Relaxed crystal structures

CsYBeTe3 (Cmcm), relaxed in r2SCAN+rVV10:
{"group": "Cmcm", "cell": {"a": 4.289, "b": 16.771, "c": 11.559}, "sites": [["Cs", "4c", 0, 0.2613, 0.25], ["Y", "4a", 0, 0, 0], ["Be", "4c", 0, 0.5406, 0.25], ["Te", "4c", 0, 0.9483, 0.25], ["Te", "8f", 0, 0.3796, 0.5707]]}

SrTe (Fm-3m), relaxed in r2SCAN+rVV10:
{"group": "Fm-3m", "cell": {"a": 6.666}, "sites": [["Sr", "4a", 0, 0, 0], ["Te", "4b", 0.5, 0.5, 0.5]]}
